Relaxed point defects in In2BeGeN4 (Pmn21)

Each is one defect in a periodic cell, named by the atoms that it adds and removes. Nearby atoms may have rearranged, and its site needn't be the most stable one. Unless it was free, the lattice is the bulk crystal's, which may come from another functional.

One interstitial N atom (Be8Ge8In16N33, charge -2, atomic moments summing to 0.8 μB), loosely relaxed in r2SCAN+rVV10:
65
Lattice="6.4436 5.6949 -5.256 6.4436 -5.6949 -5.256 -6.4436 5.6949 -5.256" pbc="T T T"
N 6.387 4.934 -14.041
In 4.821 3.809 -13.168
In 8.021 3.94 -13.156
Be 3.223 6.549 -13.125
N 3.222 6.349 -11.398
N 1.427 3.957 -11.074
N 5.014 3.956 -11.071
N 8.04 3.962 -10.999
N 1.582 9.578 -10.971
In 1.648 1.825 -10.479
In 4.798 1.822 -10.476
In 8.023 1.859 -10.525
Be 6.45 4.812 -10.513
In 1.671 7.454 -10.462
Ge 3.219 4.653 -10.434
N 3.223 2.957 -9.51
N 6.501 -0.762 -8.785
N 0.011 4.931 -8.754
N 6.432 4.93 -8.753
N 3.222 -0.66 -8.68
N 9.666 -0.707 -8.671
N 3.22 5.321 -8.631
N 8.147 1.749 -8.365
N -1.702 1.75 -8.365
N -1.652 7.413 -8.423
N 1.479 1.696 -8.268
N 4.971 1.694 -8.267
N 1.588 7.536 -8.309
In 1.704 3.872 -7.981
In 4.74 3.869 -7.983
In 8.067 -1.886 -7.914
In 4.867 -1.755 -7.901
Ge -0.11 0.859 -7.855
Be 3.223 0.89 -7.877
Ge 6.556 0.857 -7.854
In -1.582 3.847 -7.874
In 8.026 3.846 -7.874
Ge -0.016 6.583 -7.889
Be 3.223 6.711 -7.8
N -3.221 6.377 -6.198
N 3.223 0.752 -6.136
N 3.223 6.51 -6.081
N -0.036 0.678 -5.989
N 6.481 0.68 -5.987
N -0.019 6.37 -6.027
N 1.603 3.962 -5.789
N 4.842 3.962 -5.791
N 4.847 -1.733 -5.744
N -1.581 3.882 -5.714
In 4.865 -3.835 -5.269
Ge 3.222 -0.891 -5.254
Be 6.436 -0.882 -5.258
In 1.593 1.854 -5.342
In 4.852 1.855 -5.342
Ge -3.222 4.779 -5.291
Be 0.025 4.815 -5.257
Ge 3.223 4.827 -5.278
Be 6.418 4.815 -5.257
In -1.67 1.757 -5.207
N 3.222 -0.735 -3.397
N 1.652 1.717 -3.167
N -1.588 1.84 -3.053
Be 3.223 0.827 -2.649
Ge 0.017 0.887 -2.633
N 0.02 0.676 -0.771

One interstitial Be atom (Be9Ge8In16N32, charge +2), loosely relaxed in r2SCAN+rVV10:
65
Lattice="6.4436 5.6949 -5.256 6.4436 -5.6949 -5.256 -6.4436 5.6949 -5.256" pbc="T T T"
N 6.599 5.042 -13.994
In 4.857 3.887 -13.197
In 8.041 3.647 -13.017
N 3.211 6.476 -11.4
N 1.566 4.022 -11.043
N 4.856 3.972 -11.037
N 1.564 9.664 -11.017
N 8.011 3.936 -10.935
In 1.564 1.956 -10.712
In 1.586 7.545 -10.573
In 8.037 1.792 -10.47
In 4.818 1.871 -10.549
Ge 3.22 4.832 -10.542
Be 6.388 4.843 -10.501
N 6.391 -0.726 -8.784
Be 1.637 0.132 -8.806
N -0.023 4.913 -8.773
N 6.404 4.975 -8.779
N 9.686 -0.657 -8.678
N 3.082 -0.623 -8.682
N 3.211 4.994 -8.675
N 1.49 1.716 -8.469
N -1.771 1.805 -8.399
N 4.803 1.783 -8.373
N 1.619 7.377 -8.417
N -1.63 7.474 -8.36
N 8.045 1.77 -8.336
In 8.037 -1.773 -7.956
In 4.811 -1.799 -7.906
Ge 6.424 0.905 -7.882
Be 9.612 0.905 -7.871
In -1.65 3.898 -7.908
In 1.6 3.857 -7.925
In 4.828 3.889 -7.885
In 8.015 3.893 -7.938
Be 3.191 6.548 -7.883
Ge -0.023 6.554 -7.9
Be 3.432 0.913 -7.784
Ge -0.216 0.993 -7.819
N 3.187 6.455 -6.154
N 3.213 0.781 -6.129
N -3.245 6.488 -6.137
N -0.056 0.738 -6.002
N 6.407 0.701 -6.032
N -0.023 6.389 -6.039
N 4.826 -1.73 -5.759
N 1.582 3.937 -5.767
N -1.607 3.96 -5.74
N 4.871 3.964 -5.717
In 4.787 -3.84 -5.312
Ge 3.207 -0.868 -5.254
Be 6.423 -0.851 -5.261
In 1.593 1.849 -5.257
Ge -3.231 4.813 -5.348
Be -0.033 4.844 -5.262
Ge 3.215 4.815 -5.285
Be 6.431 4.84 -5.305
In -1.678 1.868 -5.222
In 4.823 1.855 -5.248
N 3.193 -0.636 -3.402
N -1.695 1.792 -3.088
N 1.599 1.794 -3.099
Ge -0.045 0.919 -2.654
Be 3.199 0.909 -2.621
N -0.034 0.704 -0.792

One interstitial Ge atom (Be8Ge9In16N32, charge +4), loosely relaxed in r2SCAN+rVV10:
65
Lattice="6.4436 5.6949 -5.256 6.4436 -5.6949 -5.256 -6.4436 5.6949 -5.256" pbc="T T T"
N 6.393 4.869 -14.016
In 8.034 3.864 -13.15
In 4.775 3.91 -13.101
Be 3.2 6.586 -13.121
N 3.209 6.453 -11.367
N 8.034 3.982 -11.011
N 1.594 9.633 -10.956
N 1.586 3.91 -10.9
N 4.839 3.941 -10.935
In 1.635 1.73 -10.649
In 4.801 1.831 -10.494
Be 0.022 4.834 -10.488
Ge 3.209 4.825 -10.511
Be 6.472 4.839 -10.496
In 1.591 7.531 -10.535
Be -0.004 10.482 -10.494
In 8.036 1.991 -10.38
N 6.465 -0.759 -8.794
N 6.465 4.927 -8.772
N 3.245 -0.769 -8.652
N 9.627 -0.659 -8.67
N 0.093 5.008 -8.644
N 3.176 5.079 -8.562
N 1.643 1.503 -8.493
N -1.953 7.558 -8.477
N -1.641 1.738 -8.377
N 4.809 1.718 -8.367
N 1.28 7.454 -8.37
N 8.08 1.767 -8.303
In 1.629 3.475 -8.139
Ge -0.451 6.717 -8.001
In 4.877 -1.827 -7.87
In 8.039 -1.818 -7.854
Ge -0.04 0.808 -7.905
Be 3.216 0.768 -7.892
Ge 6.454 0.86 -7.878
In -1.601 3.84 -7.889
In 4.906 3.806 -7.918
In 8.082 3.892 -7.841
Be 3.877 6.441 -7.802
Ge 1.695 5.89 -7.298
N 3.184 0.751 -6.172
N -3.153 6.397 -6.172
N 0.095 6.387 -6.15
N 3.182 6.45 -6.208
N 0.001 0.689 -6.046
N 6.433 0.668 -6.018
N 1.639 4.079 -5.967
N 4.883 3.952 -5.774
N 4.881 -1.728 -5.708
N -1.55 3.94 -5.743
In 4.786 1.849 -5.392
Ge 3.227 -0.87 -5.26
In -1.606 1.844 -5.306
In 1.604 1.85 -5.297
Ge -3.195 4.764 -5.252
Be -0.07 4.802 -5.255
In 4.894 -3.804 -5.247
Ge 3.29 4.767 -5.235
N 3.247 -0.686 -3.404
N -1.506 1.776 -3.145
N 1.646 1.786 -3.134
Ge 0.079 0.876 -2.665
Be 3.144 0.882 -2.665
N -0.043 0.65 -0.807

One interstitial Ge atom (Be8Ge9In16N32, charge +2), loosely relaxed in r2SCAN+rVV10:
65
Lattice="6.4436 5.6949 -5.256 6.4436 -5.6949 -5.256 -6.4436 5.6949 -5.256" pbc="T T T"
N 6.446 4.935 -14.032
In 8.048 3.84 -13.188
In 4.86 3.856 -13.124
Be 3.219 6.53 -13.102
N 3.221 6.39 -11.371
N 2.027 3.639 -11.07
N 4.984 3.901 -10.98
N 7.959 3.897 -11.029
N 1.628 9.556 -10.961
In 1.745 1.37 -10.478
In 4.845 1.799 -10.541
In 8.039 1.815 -10.49
Ge 3.392 4.77 -10.494
Be 6.463 4.765 -10.512
In 1.608 7.444 -10.516
Ge 0.417 3.515 -10.163
N -0.064 4.93 -8.837
N 6.463 4.914 -8.776
N 6.449 -0.783 -8.722
N 3.224 -0.694 -8.666
N 9.683 -0.708 -8.634
N 3.23 5 -8.641
N -1.672 1.717 -8.352
N 4.778 1.74 -8.377
N -1.624 7.43 -8.368
N 1.65 7.42 -8.365
N 1.626 1.748 -8.342
N 8.053 1.725 -8.327
In 4.826 -1.859 -7.908
In 8.078 -1.883 -7.934
Ge -0.027 0.865 -7.87
Ge 6.405 0.881 -7.896
In 4.87 3.846 -7.912
In 8.033 3.833 -7.855
Be -3.214 6.514 -7.884
Ge 0.021 6.621 -7.873
Be 3.235 6.561 -7.851
Be 3.243 0.864 -7.848
In -1.679 3.801 -7.846
In 1.713 3.849 -7.758
N -3.084 6.276 -6.187
N 3.185 0.772 -6.111
N 3.197 6.449 -6.123
N -0.009 0.642 -6.023
N 6.338 0.755 -6.021
N 0.018 6.315 -6.038
N 4.693 -1.698 -5.76
N 4.838 3.979 -5.757
N -1.506 3.844 -5.713
N 1.592 3.928 -5.671
In 4.826 -3.935 -5.263
Ge 3.047 -0.88 -5.263
In 4.716 1.972 -5.257
Ge -3.14 4.668 -5.254
Be 5.631 -0.383 -5.155
In -1.613 1.761 -5.228
In 1.557 1.81 -5.237
Be 0.016 4.779 -5.218
Ge 3.224 4.826 -5.228
Be 6.412 4.758 -5.243
N 3.203 -0.721 -3.41
N -1.63 1.73 -3.07
N 1.647 1.709 -3.093
Ge 0.011 0.848 -2.632
N -0.007 0.57 -0.795

One interstitial Ge atom (Be8Ge9In16N32, charge +3, atomic moments summing to 0.8 μB), loosely relaxed in r2SCAN+rVV10:
65
Lattice="6.4436 5.6949 -5.256 6.4436 -5.6949 -5.256 -6.4436 5.6949 -5.256" pbc="T T T"
N 6.398 4.919 -14.025
In 8.017 3.901 -13.155
In 4.797 3.894 -13.127
Be 3.216 6.573 -13.123
N 3.221 6.456 -11.377
N 4.856 3.926 -10.965
N 8.027 3.954 -11.015
N 1.587 9.631 -10.966
N 1.593 3.935 -10.94
In 1.652 1.793 -10.577
In 1.587 7.525 -10.584
In 4.824 1.814 -10.524
Ge 3.229 4.813 -10.534
Be 6.446 4.821 -10.498
Be -0.003 10.503 -10.492
In 8.025 1.963 -10.376
N 6.458 -0.759 -8.789
N -0.091 4.941 -8.785
N 6.454 4.929 -8.762
N 3.22 -0.731 -8.664
N 9.641 -0.659 -8.664
N 3.29 5.1 -8.627
N -1.929 7.532 -8.457
N -1.655 1.733 -8.369
N 1.628 1.651 -8.425
N 4.796 1.711 -8.385
N 1.224 7.522 -8.437
N 8.072 1.757 -8.305
In 1.518 3.649 -7.958
Ge -0.449 6.611 -8.012
In 4.853 -1.818 -7.901
In 8.045 -1.825 -7.875
Ge -0.028 0.849 -7.892
Be 3.203 0.814 -7.888
Ge 6.433 0.857 -7.887
In -1.673 3.818 -7.882
In 4.896 3.774 -7.918
In 8.059 3.884 -7.848
Be 4.035 6.38 -7.801
Ge 1.847 6.091 -7.41
N 3.193 0.725 -6.172
N -3.18 6.411 -6.157
N 3.265 6.445 -6.205
N 0.09 6.376 -6.146
N -0.001 0.664 -6.038
N 6.413 0.67 -6.036
N 4.854 -1.755 -5.758
N 4.869 3.947 -5.767
N -1.56 3.938 -5.736
N 1.607 3.898 -5.746
In 4.775 1.84 -5.368
Ge 3.225 -0.893 -5.271
Be 6.399 -0.878 -5.267
In -1.593 1.835 -5.299
In 1.615 1.788 -5.254
Ge -3.208 4.777 -5.261
Be -0.009 4.772 -5.254
In 4.911 -3.807 -5.234
Ge 3.243 4.725 -5.23
N 3.205 -0.689 -3.414
N -1.443 1.79 -3.142
N 1.68 1.77 -3.099
Ge 0.132 0.874 -2.633
Be 3.141 0.886 -2.648
N -0.004 0.665 -0.778

One interstitial In atom (Be8Ge8In17N32, charge +3), loosely relaxed in r2SCAN+rVV10:
65
Lattice="6.4436 5.6949 -5.256 6.4436 -5.6949 -5.256 -6.4436 5.6949 -5.256" pbc="T T T"
N 6.373 4.95 -14.034
In 7.996 3.944 -13.156
In 4.799 3.893 -13.146
Be 3.204 6.571 -13.105
N 3.201 6.453 -11.346
N 4.873 3.934 -10.981
N 8.044 3.941 -11.011
N 1.595 9.663 -11
N 1.608 3.918 -10.904
In 1.64 1.762 -10.594
In 1.546 7.566 -10.628
In 4.803 1.834 -10.507
Be -0.011 4.829 -10.489
Ge 3.251 4.801 -10.52
Be 6.453 4.819 -10.5
Be 0.002 10.505 -10.496
In 8.041 1.93 -10.387
N 6.462 -0.793 -8.794
N 6.465 4.914 -8.768
N 3.237 -0.76 -8.661
N 0.03 5.003 -8.71
N 9.628 -0.664 -8.649
N 3.322 4.985 -8.6
N 0.957 7.714 -8.566
N -2.039 7.548 -8.471
N 1.631 1.572 -8.447
N 4.792 1.682 -8.38
N 8.063 1.747 -8.303
N -1.658 1.759 -8.34
In 1.609 3.551 -7.999
Ge -0.551 6.681 -7.971
In 4.86 -1.85 -7.88
Be 3.215 0.783 -7.888
Ge 6.43 0.826 -7.897
Ge -0.049 0.851 -7.88
In 4.959 3.726 -7.886
In -1.611 3.847 -7.878
In 8.092 3.88 -7.876
In 8.049 -1.831 -7.843
Be 4.096 6.288 -7.695
In 1.829 6.138 -7.564
N 3.182 0.728 -6.172
N -3.179 6.411 -6.163
N 0.02 6.409 -6.119
N 3.334 6.432 -6.125
N 6.406 0.647 -6.049
N 0 0.679 -6.025
N 1.621 3.965 -5.84
N 4.882 -1.745 -5.726
N -1.559 3.934 -5.735
N 4.884 3.928 -5.748
In 4.781 1.823 -5.362
Ge 3.234 -0.892 -5.27
In -1.61 1.836 -5.286
In 1.615 1.831 -5.27
Ge -3.201 4.777 -5.265
Be -0.031 4.793 -5.267
In 4.919 -3.806 -5.206
Ge 3.26 4.74 -5.221
N 3.242 -0.687 -3.414
N -1.484 1.751 -3.13
N 1.647 1.777 -3.119
Be 3.101 0.888 -2.653
Ge 0.119 0.865 -2.648
N -0.016 0.661 -0.796

One interstitial In atom (Be8Ge8In17N32, charge +1), loosely relaxed in r2SCAN+rVV10:
65
Lattice="6.4436 5.6949 -5.256 6.4436 -5.6949 -5.256 -6.4436 5.6949 -5.256" pbc="T T T"
N 6.473 5.092 -14.007
In 4.861 3.901 -13.121
In 8.056 3.951 -13.142
N 3.171 6.471 -11.391
In 1.717 1.914 -11.249
N 1.542 4.038 -11.178
N 4.801 3.889 -10.972
N 8.033 3.951 -11
N 1.632 9.67 -10.957
In 8.097 1.851 -10.557
Ge 3.168 4.804 -10.562
In 4.828 1.808 -10.514
In 1.605 7.561 -10.487
Be 0.043 10.584 -10.509
Be 6.375 4.736 -10.448
N 6.391 -0.68 -8.772
N -0.027 5.106 -8.823
In 2.222 1.589 -8.743
N 6.446 4.849 -8.742
N 3.228 5.05 -8.688
N 3.311 -0.656 -8.649
N 9.739 -0.622 -8.63
N -1.908 1.786 -8.397
N 8.109 1.794 -8.397
N -1.66 7.538 -8.403
N 4.914 1.751 -8.338
N 1.628 7.544 -8.343
In 8.066 -1.762 -8.145
Be -3.044 6.485 -7.98
In 4.928 -1.934 -7.902
Ge 6.564 0.931 -7.868
Be 9.581 0.932 -7.878
In -1.487 3.842 -7.916
In 4.806 3.867 -7.883
In 8.113 3.884 -7.875
Be 3.262 6.623 -7.876
Ge -0.038 6.71 -7.914
Be 3.967 0.531 -7.653
Ge -0.399 0.914 -7.722
In 1.551 4.315 -7.692
N 0.716 2.378 -7.592
N -3.054 6.346 -6.306
N 3.263 0.746 -6.182
N 3.274 6.49 -6.155
N 0.024 6.415 -6.059
N 6.434 0.751 -6.028
N -0.161 0.534 -5.904
N 4.881 -1.732 -5.77
N -1.519 3.927 -5.732
N 4.919 3.988 -5.731
N 1.675 4.056 -5.575
In 1.504 1.861 -5.472
In 4.893 -3.835 -5.261
Ge 3.228 -0.913 -5.273
Be 6.455 -0.816 -5.288
In -1.687 1.845 -5.25
In 4.824 1.9 -5.269
Ge -3.145 4.792 -5.309
Be 0.001 4.876 -5.226
Ge 3.326 4.885 -5.222
N 3.281 -0.714 -3.443
N 1.556 1.768 -3.185
N -1.677 1.728 -3.128
Ge -0.061 0.833 -2.735
N 0.002 0.69 -0.858

One interstitial In atom (Be8Ge8In17N32, charge +2, atomic moments summing to 0.8 μB), loosely relaxed in r2SCAN+rVV10:
65
Lattice="6.4436 5.6949 -5.256 6.4436 -5.6949 -5.256 -6.4436 5.6949 -5.256" pbc="T T T"
N 6.473 5.069 -14.01
In 4.847 3.926 -13.135
In 8.043 3.929 -13.136
N 3.165 6.475 -11.398
In 1.634 1.957 -11.212
N 1.534 4.054 -11.155
N 4.814 3.936 -10.984
N 8.021 3.96 -10.994
N 1.628 9.668 -10.948
In 4.87 1.859 -10.572
In 8.094 1.857 -10.562
Ge 3.171 4.818 -10.556
Be 6.383 4.776 -10.464
In 1.594 7.555 -10.495
Be 0.034 10.578 -10.5
N 6.374 -0.683 -8.769
In 2.496 1.432 -8.768
N 6.433 4.866 -8.755
N -0.054 5.095 -8.821
N 9.72 -0.604 -8.652
N 3.216 5.042 -8.687
N 3.308 -0.642 -8.631
N -1.863 1.802 -8.373
N 8.096 1.807 -8.401
N -1.678 7.54 -8.359
N 1.62 7.529 -8.352
N 4.847 1.749 -8.346
In 8.065 -1.754 -8.134
In 4.938 -1.964 -7.885
Ge 6.558 0.934 -7.882
Be 9.595 0.942 -7.878
In -1.547 3.877 -7.933
In 4.802 3.889 -7.871
In 8.079 3.891 -7.862
Be 3.24 6.617 -7.884
Ge -0.043 6.701 -7.91
Ge -0.326 0.922 -7.77
N 0.941 2.254 -7.795
In 1.531 4.265 -7.735
Be 4.094 0.447 -7.52
N -3.113 6.392 -6.222
N 3.258 6.487 -6.163
N 3.289 0.737 -6.137
N 0.025 6.406 -6.056
N 6.406 0.752 -6.044
N -0.123 0.597 -5.934
N 4.863 -1.737 -5.754
N -1.52 3.938 -5.748
N 4.902 3.987 -5.727
N 1.641 4.032 -5.604
In 1.547 1.86 -5.472
Be 6.433 -0.816 -5.285
In -1.688 1.848 -5.276
Ge -3.148 4.778 -5.311
In 4.866 -3.848 -5.25
Ge 3.209 -0.915 -5.242
In 4.827 1.915 -5.223
Be -0.016 4.871 -5.233
Ge 3.296 4.877 -5.243
N 3.239 -0.684 -3.409
N 1.577 1.771 -3.157
N -1.682 1.725 -3.148
Ge -0.062 0.841 -2.734
Be 3.312 0.847 -2.704
N -0.021 0.686 -0.851

N in place of one Be atom (Be7Ge8In16N33, charge +1), loosely relaxed in r2SCAN+rVV10:
64
Lattice="6.4436 5.6949 -5.256 6.4436 -5.6949 -5.256 -6.4436 5.6949 -5.256" pbc="T T T"
N 6.444 4.953 -14.021
In 4.828 3.929 -13.11
In 8.061 3.929 -13.11
Be 3.196 6.557 -13.114
N 3.222 6.435 -11.383
N 1.979 3.739 -11.077
N 4.985 3.943 -10.959
N 7.905 3.943 -10.958
N 1.599 9.637 -10.989
In 1.633 1.769 -10.521
In 4.83 1.841 -10.518
In 8.06 1.841 -10.518
Ge 3.346 4.781 -10.514
Be 6.443 4.787 -10.489
In 1.715 7.583 -10.468
Be -0.001 10.514 -10.488
N 0.003 5.121 -10.367
N 0.002 5.159 -9.018
N 6.444 -0.811 -8.733
N 3.239 -0.671 -8.677
N 9.65 -0.672 -8.675
N 6.445 4.934 -8.742
N 3.213 5.025 -8.651
N -1.627 1.76 -8.363
N 1.63 1.76 -8.363
N 4.844 1.734 -8.301
N 8.046 1.735 -8.301
N -1.66 7.516 -8.335
N 1.662 7.516 -8.335
In -1.618 3.852 -7.962
In 1.62 3.853 -7.96
In 4.809 -1.87 -7.872
In 8.079 -1.869 -7.871
Ge 6.445 0.82 -7.887
Ge 0.001 0.892 -7.885
Be 3.252 0.863 -7.859
In 4.845 3.869 -7.879
In 8.045 3.87 -7.88
Ge 0.001 6.754 -7.89
Be -3.242 6.575 -7.849
Be 3.246 6.574 -7.849
N 3.225 0.74 -6.128
N -3.184 6.423 -6.135
N 0.002 6.361 -6.068
N 3.185 6.42 -6.135
N 0.001 0.675 -6.032
N 4.466 -1.958 -5.822
N 6.445 0.612 -5.784
N -1.551 3.936 -5.794
N 1.553 3.934 -5.793
N 4.847 3.943 -5.732
In 4.811 -3.927 -5.265
Ge 3.101 -0.914 -5.259
In -1.59 1.836 -5.284
In 1.593 1.835 -5.283
Ge -3.189 4.799 -5.273
Be 0.001 4.79 -5.283
Ge 3.191 4.798 -5.272
In 4.731 1.887 -5.211
N 3.233 -0.669 -3.395
N -1.634 1.733 -3.132
N 1.635 1.734 -3.13
Ge 0.001 0.887 -2.639
N 0.001 0.669 -0.779

N in place of one Be atom (Be7Ge8In16N33, charge +3), loosely relaxed in r2SCAN+rVV10:
64
Lattice="6.4436 5.6949 -5.256 6.4436 -5.6949 -5.256 -6.4436 5.6949 -5.256" pbc="T T T"
N 6.441 4.956 -14.013
In 8.044 3.871 -13.164
In 4.828 3.917 -13.125
N 3.22 6.41 -11.395
N 1.879 3.773 -11.017
N 4.997 3.928 -10.973
N 8.071 3.905 -10.997
N 1.577 9.578 -10.954
In 1.666 1.762 -10.524
In 4.809 1.824 -10.547
In 8.035 1.81 -10.491
Ge 3.329 4.755 -10.53
Be 6.45 4.816 -10.486
In 1.641 7.465 -10.508
Be 0.003 10.509 -10.482
N -0.197 5.014 -9.053
N 6.481 -0.798 -8.774
N 6.451 4.953 -8.761
N 9.652 -0.677 -8.687
N 3.217 5.046 -8.664
N 3.238 -0.696 -8.631
N 1.626 1.742 -8.364
N -1.647 1.758 -8.365
N 1.621 7.448 -8.37
N -1.673 7.482 -8.367
N 4.786 1.74 -8.334
N 8.003 1.727 -8.278
Ge 6.379 0.833 -7.963
In 1.633 3.836 -8.025
In 4.864 -1.84 -7.94
Be 9.64 0.842 -7.863
Ge 0.001 0.894 -7.874
Be 3.207 0.869 -7.862
In 4.845 3.878 -7.916
Ge -0.029 6.704 -7.913
In 8.094 -1.857 -7.841
In -1.675 3.812 -7.844
In 7.999 3.853 -7.842
Be -3.241 6.57 -7.849
Be 3.227 6.588 -7.847
N 3.201 0.785 -6.114
N -0.01 6.349 -6.09
N -3.191 6.371 -6.137
N 3.229 6.513 -6.117
N 0.005 0.675 -6.02
N 6.299 0.476 -5.845
N 1.573 3.987 -5.85
N 4.857 3.996 -5.764
N -1.562 3.901 -5.722
N 5.051 -1.526 -5.647
In 1.55 1.918 -5.285
Be 0.011 4.793 -5.299
Ge 3.198 4.84 -5.286
In 4.885 -3.919 -5.231
Ge 3.08 -0.793 -5.195
In -1.62 1.793 -5.241
In 4.693 1.975 -5.234
Ge -3.212 4.758 -5.244
N 5.928 -0.617 -5.118
N 3.203 -0.702 -3.368
N 1.648 1.749 -3.137
N -1.638 1.765 -3.058
Ge 0.025 0.899 -2.633
N 0.03 0.669 -0.779

N in place of one Be atom (Be7Ge8In16N33, charge -1), loosely relaxed in r2SCAN+rVV10:
64
Lattice="6.4436 5.6949 -5.256 6.4436 -5.6949 -5.256 -6.4436 5.6949 -5.256" pbc="T T T"
N 6.44 4.959 -14.005
In 8.039 3.826 -13.227
In 4.812 3.861 -13.235
N 3.248 6.414 -11.398
N 7.987 3.942 -11.066
N 5.023 3.969 -11.068
N 1.967 3.725 -10.975
N 1.689 9.628 -10.872
In 4.802 1.886 -10.641
In 8.064 1.85 -10.649
In 1.658 1.718 -10.503
Ge 3.395 4.764 -10.512
Be 6.468 4.793 -10.498
In 1.656 7.448 -10.493
Be -0.026 10.498 -10.461
N -0.225 4.877 -8.833
N 6.466 -0.748 -8.696
N 9.623 -0.694 -8.672
N 6.418 4.885 -8.724
N 3.264 -0.727 -8.589
N 3.291 4.996 -8.644
N 4.716 1.723 -8.531
N 8.178 1.741 -8.548
N 1.626 1.72 -8.35
N 1.569 7.37 -8.358
N -1.635 1.723 -8.334
N -1.697 7.435 -8.336
Ge 6.458 1.007 -8.06
In 1.576 3.868 -8.098
Be 3.218 0.853 -7.878
Be 9.654 0.85 -7.919
Ge -0.092 6.555 -7.885
In 4.891 -1.8 -7.762
In 8.061 -1.824 -7.775
Ge 0.004 0.882 -7.833
In 4.846 3.743 -7.775
In 7.957 3.744 -7.758
In -1.757 3.803 -7.821
Be 3.286 6.523 -7.849
N 6.478 1.807 -6.462
N 3.183 0.739 -6.127
N -3.189 6.378 -6.141
N 3.263 6.476 -6.146
N 0.022 0.704 -5.973
N -0.016 6.342 -6.04
N 1.543 3.986 -5.848
N -1.53 3.911 -5.69
N 4.78 3.928 -5.645
N 4.827 -1.661 -5.516
In 1.63 1.921 -5.28
Be 0.011 4.791 -5.256
Ge 3.177 4.811 -5.282
In 4.868 -3.886 -5.217
Ge 3.08 -0.871 -5.191
In 4.857 1.645 -5.231
In -1.613 1.819 -5.216
Ge -3.15 4.785 -5.203
N 5.796 -0.621 -4.998
N 3.1 -0.713 -3.339
N -1.633 1.782 -3.052
N 1.607 1.764 -3.112
Be 3.154 0.834 -2.592
Ge 0.003 0.851 -2.633
N 0.007 0.651 -0.768

N in place of one Be atom (Be7Ge8In16N33, charge -3), loosely relaxed in r2SCAN+rVV10:
64
Lattice="6.4436 5.6949 -5.256 6.4436 -5.6949 -5.256 -6.4436 5.6949 -5.256" pbc="T T T"
N 6.465 4.969 -13.981
In 4.85 3.908 -13.124
In 8.096 3.911 -13.09
Be 3.221 6.631 -13.119
N 3.207 6.503 -11.349
N 6.471 0.8 -11.155
N 1.931 3.711 -11.126
N 4.861 4.017 -10.962
N 7.764 4.047 -10.946
N 1.63 9.654 -10.932
N 0.419 3.802 -10.812
In 8.151 1.95 -10.585
In 4.812 1.912 -10.54
Be 6.367 4.843 -10.458
Ge 3.27 4.876 -10.455
Be 0.008 10.495 -10.46
In 1.648 1.679 -10.437
In 1.602 7.542 -10.399
N 0.162 4.444 -9.725
N 6.452 -0.691 -8.698
N 6.419 4.917 -8.683
N 3.256 -0.651 -8.645
N 9.683 -0.628 -8.627
N 3.179 5.034 -8.595
N 4.767 1.791 -8.402
N 8.146 1.808 -8.428
N -1.646 1.777 -8.335
N 1.66 1.754 -8.313
N -1.684 7.505 -8.278
N 1.656 7.494 -8.257
In 8.076 -1.84 -7.986
In -1.388 3.991 -8.028
Ge -0.01 0.933 -7.852
Be 3.233 0.891 -7.865
Ge 6.471 1.02 -7.92
In 1.429 3.958 -7.898
In 4.888 -1.773 -7.779
In 4.787 3.856 -7.814
In 8.082 3.864 -7.824
Ge -0.02 6.484 -7.813
Be -3.217 6.591 -7.847
Be 3.226 6.602 -7.814
N 3.2 0.762 -6.111
N 6.452 1.052 -6.129
N -3.185 6.433 -6.136
N 3.246 6.417 -6.119
N -0.041 0.738 -5.986
N 4.037 -2.134 -5.94
N 4.839 3.917 -5.665
N -1.543 4.002 -5.745
N 1.586 3.979 -5.667
In -1.625 1.932 -5.259
In 1.596 1.88 -5.292
In 4.866 -3.879 -5.222
Ge 2.998 -0.867 -5.218
In 4.813 1.779 -5.166
Ge -3.163 4.808 -5.24
Ge 3.227 4.819 -5.23
Be -0.006 4.907 -5.187
N 3.245 -0.67 -3.367
N 1.623 1.737 -3.122
N -1.601 1.793 -3.098
Ge -0.009 0.891 -2.614
N 0.002 0.635 -0.752

N in place of one Be atom (Be7Ge8In16N33, charge +2, atomic moments summing to 0.8 μB), loosely relaxed in r2SCAN+rVV10:
64
Lattice="6.4436 5.6949 -5.256 6.4436 -5.6949 -5.256 -6.4436 5.6949 -5.256" pbc="T T T"
N 6.44 4.947 -14.016
In 8.034 3.858 -13.159
In 4.825 3.909 -13.135
Be 3.21 6.542 -13.124
N 3.241 6.412 -11.398
N 1.888 3.77 -11.01
N 5 3.922 -10.979
N 8.07 3.914 -10.99
N 1.576 9.568 -10.953
In 1.66 1.757 -10.52
In 4.814 1.818 -10.535
In 8.026 1.813 -10.484
Ge 3.345 4.759 -10.526
Be 6.472 4.81 -10.492
In 1.646 7.443 -10.51
Be -0.009 10.51 -10.486
N -0.167 4.999 -9.004
N 6.478 -0.804 -8.767
N 6.448 4.945 -8.76
N 9.651 -0.676 -8.691
N 3.24 5.047 -8.663
N 3.227 -0.698 -8.626
N -1.639 1.767 -8.368
N 1.62 1.75 -8.362
N 1.609 7.436 -8.371
N -1.686 7.487 -8.365
N 4.795 1.732 -8.327
N 8.008 1.727 -8.272
In 1.609 3.872 -8.074
In 4.858 -1.835 -7.923
Ge 6.39 0.817 -7.916
Ge -0.002 0.885 -7.876
Be 3.197 0.875 -7.854
In -1.679 3.835 -7.85
In 4.84 3.87 -7.911
Be -3.252 6.57 -7.855
Ge -0.05 6.682 -7.919
In 8.097 -1.856 -7.837
In 8.009 3.858 -7.848
Be 3.229 6.585 -7.847
N 3.191 0.796 -6.114
N -0.015 6.348 -6.084
N -3.195 6.372 -6.134
N 3.232 6.527 -6.111
N 0.006 0.679 -6.019
N 6.307 0.523 -5.867
N 1.574 3.996 -5.869
N 4.854 3.99 -5.76
N 4.961 -1.545 -5.655
N -1.566 3.905 -5.722
In 1.561 1.921 -5.297
Be 0.013 4.793 -5.291
Ge 3.201 4.844 -5.295
In 4.887 -3.873 -5.244
Ge 3.119 -0.798 -5.203
In -1.611 1.8 -5.239
In 4.716 1.949 -5.243
Ge -3.217 4.755 -5.239
N 5.974 -0.657 -5.137
N 3.193 -0.69 -3.362
N -1.64 1.769 -3.061
N 1.634 1.755 -3.138
Ge 0.017 0.892 -2.636
N 0.021 0.673 -0.778
